Relaxed structures from a DFT study of these cases:
- the reaction La* + F* + HBr(g) → LaBr* + HF(g) at a top La atom (originally bonded to 9 F) on LaF3(0001)
- the reaction LaBr* + 2 F* → La vacancy + LaF2Br(g) at a top La atom (originally bonded to 9 F) on LaF3(0001)
- the reaction La* + 3 F* → La vacancy + LaF3(g) at a top La atom (originally bonded to 9 F) on LaF3(0001)
- the reaction La* + 3 F* + HBr(g) → La vacancy + LaF2Br(g) + HF(g) at a top La atom (originally bonded to 9 F) on LaF3(0001)
- the etch reaction LaF3(s) + HBr(g) → LaF2Br(g) + HF(g) of bulk LaF3 (P-3c1)
- the reaction La* + F* + SiBr4(g) → LaBr* + SiFBr3(g) at a top La atom (originally bonded to 9 F) on LaF3(0001)
- the reaction La* + 3 F* + SiBr4(g) → La vacancy + LaF2Br(g) + SiFBr3(g) at a top La atom (originally bonded to 9 F) on LaF3(0001)
- a top La atom (originally bonded to 9 F) carrying 1 Br (the surface has 1 F fewer) on LaF3(0001)

They can include metastable forms and reference structures, such as a clean host or a free molecule. Learned potentials proposed many of the starting structures, and made any amorphous part.

A slab (1 Br, 80 F and 27 La atoms), relaxed in r2SCAN+rVV10 with the first 24 atoms held:
108
Lattice="12.3864 0 0 6.1932 10.727 0 0 0 30" pbc="T T F"
F 9.851 0.834 6.003
F 6.738 0.966 6.004
F 1.99 1.778 6.003
F 3.66 4.408 6.004
F 12.938 4.535 6
F 8.18 5.353 6.004
F 9.845 7.982 6
F 6.738 8.114 6.003
F 14.376 8.937 6
F 10.323 3.577 6.57
F 16.513 7.152 6.57
F 10.322 10.725 6.57
F 0 0 7.025
F 6.193 3.575 7.03
F 12.386 7.151 7.018
La 8.314 2.275 7.205
La 4.007 2.389 7.205
La 12.455 2.486 7.204
La 14.505 5.848 7.205
La 10.198 5.968 7.205
La 6.259 6.062 7.205
La 8.312 9.424 7.204
La 16.392 9.543 7.204
La 12.455 9.638 7.205
F 14.446 3.571 8.012
F 8.254 7.158 8.013
F 14.457 10.724 8.006
F 2.278 0.895 8.405
F 5.845 1.167 8.426
F 10.467 1.521 8.41
F 8.455 4.473 8.407
F 12.023 4.723 8.419
F 4.28 5.084 8.397
F 14.663 8.056 8.409
F 5.836 8.311 8.413
F 10.468 8.671 8.417
F 8.14 2.119 9.617
F 12.647 2.334 9.611
F 3.965 2.614 9.606
F 14.316 5.705 9.584
F 6.469 5.976 9.606
F 10.156 6.199 9.596
F 8.097 9.327 9.632
F 12.687 9.558 9.606
F 16.401 9.789 9.62
F 10.309 3.587 10.4
F 16.506 7.139 10.365
F 10.349 10.725 10.38
La 2.12 1.194 10.831
La 10.292 1.231 10.844
F 6.185 3.57 10.771
La 12.386 4.729 10.842
La 4.081 4.781 10.805
La 8.283 4.792 10.826
F 12.383 7.158 10.781
La 6.171 8.286 10.844
La 10.285 8.363 10.838
La 14.487 8.36 10.826
La 6.213 1.148 10.87
F 6.196 10.715 10.993
F 14.43 3.554 11.224
F 8.25 7.178 11.252
F 14.473 10.715 11.31
F 14.556 6.19 12.022
F 4.276 2.102 12.087
F 12.068 2.464 12.072
F 8.354 2.616 12.088
F 10.482 5.75 12.053
F 5.89 5.945 12.075
F 16.603 9.2 12.08
F 12.11 9.532 12.066
F 8.532 9.802 12.117
F 3.697 4.432 13.155
F 8.166 5.276 13.172
F 10.209 0.888 13.271
F 6.598 1.024 13.326
F 1.882 1.529 13.262
F 12.679 4.773 13.294
F 10.213 8.088 13.297
F 6.555 8.356 13.276
F 14.273 8.507 13.279
F 10.229 3.576 13.686
F 4.183 7.062 13.698
F 4.211 0.096 13.847
F 6.169 3.571 14.174
La 14.571 5.969 14.431
La 8.322 2.316 14.512
La 3.971 2.434 14.485
La 12.233 2.465 14.473
La 10.246 5.846 14.457
La 6.234 6.01 14.494
La 16.533 9.348 14.47
La 12.345 9.545 14.46
La 8.426 9.606 14.508
F 12.384 7.11 14.741
F 6.199 10.708 14.747
F 14.53 10.587 15.007
F 14.325 3.611 15.121
F 8.306 7.221 15.108
F 4.267 5.038 15.535
F 8.418 4.499 15.553
F 2.494 0.915 15.688
F 10.335 1.787 15.708
F 11.679 4.471 15.706
F 15.009 7.902 15.695
F 5.664 8.013 15.71
F 10.423 8.963 15.714
Br 5.983 1.301 16.511

A slab (1 Br, 80 F and 27 La atoms), relaxed in r2SCAN+rVV10 with the first 24 atoms held:
108
Lattice="12.3864 0 0 6.1932 10.727 0 0 0 30" pbc="T T F"
F 9.851 0.834 6.003
F 6.738 0.966 6.004
F 1.99 1.778 6.003
F 3.66 4.408 6.004
F 12.938 4.535 6
F 8.18 5.353 6.004
F 9.845 7.982 6
F 6.738 8.114 6.003
F 14.376 8.937 6
F 10.323 3.577 6.57
F 16.513 7.152 6.57
F 10.322 10.725 6.57
F 0 0 7.025
F 6.193 3.575 7.03
F 12.386 7.151 7.018
La 8.314 2.275 7.205
La 4.007 2.389 7.205
La 12.455 2.486 7.204
La 14.505 5.848 7.205
La 10.198 5.968 7.205
La 6.259 6.062 7.205
La 8.312 9.424 7.204
La 16.392 9.543 7.204
La 12.455 9.638 7.205
F 8.261 0.003 8.03
F 2.063 3.573 8.038
F 8.254 7.151 8.038
F 2.299 0.925 8.401
F 5.842 1.126 8.409
F 10.438 1.519 8.41
F 8.49 4.491 8.4
F 12.042 4.705 8.387
F 4.242 5.1 8.418
F 14.679 8.078 8.402
F 5.834 8.28 8.407
F 10.445 8.687 8.41
F 8.053 2.202 9.619
F 12.629 2.29 9.603
F 4.093 2.645 9.613
F 14.247 5.798 9.607
F 6.442 5.858 9.6
F 10.278 6.223 9.581
F 8.047 9.371 9.592
F 12.655 9.478 9.612
F 16.445 9.791 9.634
F 4.123 0.006 10.346
F 10.32 3.577 10.306
F 4.134 7.139 10.323
La 2.098 1.188 10.826
La 6.162 1.158 10.846
La 10.312 1.242 10.844
La 12.353 4.748 10.803
La 8.295 4.763 10.818
La 6.166 8.316 10.831
La 14.498 8.331 10.835
La 10.304 8.375 10.838
La 4.121 4.795 10.868
F 12.39 7.169 11.015
F 18.561 10.723 11.049
F 6.205 3.572 11.098
F 14.441 3.586 11.185
F 8.248 7.15 11.186
F 8.268 0.001 11.269
F 10.272 5.674 12.011
F 8.533 9.631 12.041
F 4.086 2.123 12.087
F 8.573 2.561 12.079
F 12.123 2.597 12.073
F 14.779 6.103 12.087
F 5.938 6.155 12.058
F 16.499 9.129 12.115
F 12.09 9.712 12.068
F 12.506 5.289 13.143
F 1.577 1.077 13.164
F 10.422 0.855 13.276
F 6.446 1.385 13.266
F 4.399 4.493 13.318
F 8.036 4.922 13.256
F 10.393 8.065 13.279
F 14.09 8.395 13.266
F 6.416 8.515 13.281
F 4.09 0.082 13.704
F 10.407 3.568 13.718
F 4.085 7.042 13.87
F 14.425 3.595 14.288
La 10.357 5.847 14.423
La 6.17 6.012 14.45
La 8.326 9.652 14.45
La 12.341 2.332 14.493
La 4.202 2.361 14.517
La 8.424 2.442 14.475
La 14.341 6.071 14.486
La 16.517 9.356 14.513
La 12.246 9.643 14.476
F 8.274 0.001 14.834
F 8.292 7.178 14.828
F 6.343 3.581 14.923
F 12.292 7.246 15.069
F 6.15 10.652 15.053
F 12.169 4.527 15.538
F 2.388 1.143 15.563
F 5.692 0.915 15.707
F 10.346 1.801 15.717
F 8.883 4.49 15.679
F 5.702 7.975 15.706
F 14.892 8.096 15.698
F 10.247 9.103 15.699
Br 3.976 4.914 16.514

A slab (1 Br, 80 F and 27 La atoms), relaxed in r2SCAN+rVV10 with the first 24 atoms held:
108
Lattice="12.3864 0 0 6.1932 10.727 0 0 0 30" pbc="T T F"
F 9.851 0.834 6.003
F 6.738 0.966 6.004
F 1.99 1.778 6.003
F 3.66 4.408 6.004
F 12.938 4.535 6
F 8.18 5.353 6.004
F 9.845 7.982 6
F 6.738 8.114 6.003
F 14.376 8.937 6
F 10.323 3.577 6.57
F 16.513 7.152 6.57
F 10.322 10.725 6.57
F 0 0 7.025
F 6.193 3.575 7.03
F 12.386 7.151 7.018
La 8.314 2.275 7.205
La 4.007 2.389 7.205
La 12.455 2.486 7.204
La 14.505 5.848 7.205
La 10.198 5.968 7.205
La 6.259 6.062 7.205
La 8.312 9.424 7.204
La 16.392 9.543 7.204
La 12.455 9.638 7.205
F 8.26 0.004 8.005
F 2.066 3.571 8.007
F 8.253 7.147 8.008
F 2.252 0.906 8.431
F 5.841 1.179 8.42
F 10.476 1.526 8.429
F 8.464 4.466 8.417
F 12.034 4.743 8.399
F 4.286 5.077 8.393
F 14.634 8.057 8.383
F 5.837 8.316 8.399
F 10.487 8.64 8.403
F 8.149 2.149 9.634
F 12.646 2.438 9.634
F 3.973 2.602 9.64
F 14.357 5.702 9.587
F 6.455 5.969 9.611
F 10.152 6.149 9.609
F 8.156 9.271 9.597
F 12.66 9.599 9.609
F 16.342 9.759 9.609
F 16.507 7.166 10.366
F 10.316 10.719 10.411
F 10.338 3.576 10.53
F 12.4 7.173 10.596
F 6.202 10.711 10.688
F 6.172 3.575 10.768
La 4.092 4.806 10.806
La 8.281 4.779 10.846
La 12.402 4.763 10.813
La 6.198 8.294 10.805
La 10.288 8.341 10.816
La 14.482 8.382 10.778
La 2.091 1.233 10.86
La 6.191 1.154 10.865
La 10.292 1.198 10.869
F 8.253 0.007 11.23
F 2.068 3.568 11.218
F 8.256 7.166 11.191
F 14.547 6.262 12.038
F 8.343 2.684 12.134
F 10.586 5.833 12.09
F 5.838 5.978 12.09
F 16.742 9.284 12.089
F 12.041 9.477 12.095
F 8.392 9.852 12.074
F 4.286 2.004 12.168
F 12.132 2.186 12.158
F 14.417 8.834 13.149
F 3.686 4.433 13.153
F 12.872 4.476 13.154
F 8.234 5.451 13.165
F 6.615 8.228 13.229
F 6.581 0.95 13.308
F 9.916 0.875 13.28
F 9.961 8.189 13.282
F 2.03 1.421 13.462
F 6.237 3.677 13.837
F 12.448 7.067 13.817
F 10.294 3.662 13.876
F 16.465 7.081 13.904
F 18.474 10.717 14.328
La 14.456 5.845 14.414
La 8.24 9.587 14.425
F 10.409 10.708 14.429
La 8.259 2.352 14.544
La 4.219 2.486 14.541
La 12.323 2.491 14.544
La 6.259 6.045 14.49
La 10.264 6.029 14.495
La 12.465 9.406 14.463
La 16.406 9.433 14.468
F 2.082 3.583 15.151
F 8.266 7.318 15.222
F 14.428 10.659 15.242
F 8.266 4.576 15.539
F 12.095 4.875 15.548
F 14.435 7.967 15.54
F 4.46 4.867 15.551
F 5.666 8.222 15.647
F 10.395 1.765 15.699
F 6.132 1.855 15.739
F 10.947 8.117 15.701
Br 2.018 0.894 16.654

A slab (1 Br, 80 F and 27 La atoms), relaxed in r2SCAN+rVV10 with the first 24 atoms held:
108
Lattice="12.3864 0 0 6.1932 10.727 0 0 0 30" pbc="T T F"
F 9.851 0.834 6.003
F 6.738 0.966 6.004
F 1.99 1.778 6.003
F 3.66 4.408 6.004
F 12.938 4.535 6
F 8.18 5.353 6.004
F 9.845 7.982 6
F 6.738 8.114 6.003
F 14.376 8.937 6
F 10.323 3.577 6.57
F 16.513 7.152 6.57
F 10.322 10.725 6.57
F 0 0 7.025
F 6.193 3.575 7.03
F 12.386 7.151 7.018
La 8.314 2.275 7.205
La 4.007 2.389 7.205
La 12.455 2.486 7.204
La 14.505 5.848 7.205
La 10.198 5.968 7.205
La 6.259 6.062 7.205
La 8.312 9.424 7.204
La 16.392 9.543 7.204
La 12.455 9.638 7.205
F 8.259 0.005 8.002
F 2.067 3.57 8.005
F 8.253 7.147 8.005
F 2.253 0.903 8.434
F 5.836 1.18 8.421
F 10.479 1.529 8.433
F 8.464 4.463 8.417
F 12.034 4.748 8.398
F 4.289 5.078 8.394
F 14.631 8.055 8.383
F 5.834 8.316 8.405
F 10.492 8.639 8.402
F 8.15 2.147 9.635
F 12.651 2.453 9.635
F 3.97 2.602 9.642
F 14.367 5.697 9.584
F 6.455 5.971 9.611
F 10.141 6.142 9.609
F 8.167 9.258 9.594
F 12.66 9.61 9.609
F 16.326 9.757 9.605
F 16.507 7.17 10.391
F 10.311 10.716 10.436
F 10.344 3.575 10.55
F 12.399 7.173 10.552
F 6.2 10.712 10.63
F 6.172 3.574 10.761
La 4.096 4.806 10.808
La 8.28 4.777 10.847
La 12.408 4.769 10.81
La 6.205 8.3 10.811
La 10.288 8.334 10.812
La 14.474 8.385 10.776
La 2.086 1.238 10.861
La 6.19 1.154 10.865
La 10.293 1.192 10.873
F 8.254 0.008 11.239
F 2.07 3.57 11.224
F 8.255 7.164 11.199
F 14.514 6.259 12.033
F 8.342 2.682 12.136
F 10.597 5.853 12.086
F 5.851 5.972 12.09
F 16.756 9.321 12.082
F 12.054 9.452 12.093
F 8.343 9.846 12.066
F 4.292 2.01 12.172
F 12.15 2.151 12.159
F 14.427 8.831 13.146
F 3.683 4.435 13.152
F 12.86 4.469 13.151
F 8.238 5.448 13.164
F 6.601 0.935 13.299
F 9.946 0.89 13.301
F 6.582 8.244 13.257
F 9.943 8.191 13.264
F 2.032 1.407 13.468
F 6.235 3.671 13.844
F 12.442 7.075 13.826
F 10.295 3.67 13.856
F 16.453 7.07 13.866
La 14.448 5.842 14.409
La 8.261 9.595 14.422
F 10.421 10.712 14.389
F 18.478 10.711 14.398
La 8.266 2.353 14.545
La 4.213 2.485 14.544
La 12.312 2.489 14.544
La 6.253 6.04 14.494
La 10.259 6.035 14.491
La 12.479 9.418 14.464
La 16.416 9.41 14.464
F 2.07 3.579 15.144
F 8.255 7.324 15.216
F 14.452 10.657 15.241
F 8.266 4.58 15.537
F 12.089 4.882 15.545
F 14.441 7.964 15.536
F 4.45 4.868 15.552
F 6.133 1.824 15.726
F 10.388 1.827 15.725
F 5.605 8.156 15.679
F 10.919 8.151 15.68
Br 2.081 0.893 16.658

A molecule (1 Br, 2 F and 1 La atoms), relaxed in r2SCAN+rVV10:
4
pbc="F F F"
La -0.158 -0.014 0.403
F 1.805 -0.152 1.08
F -0.977 -1.868 -0.07
Br -0.67 2.034 -1.413
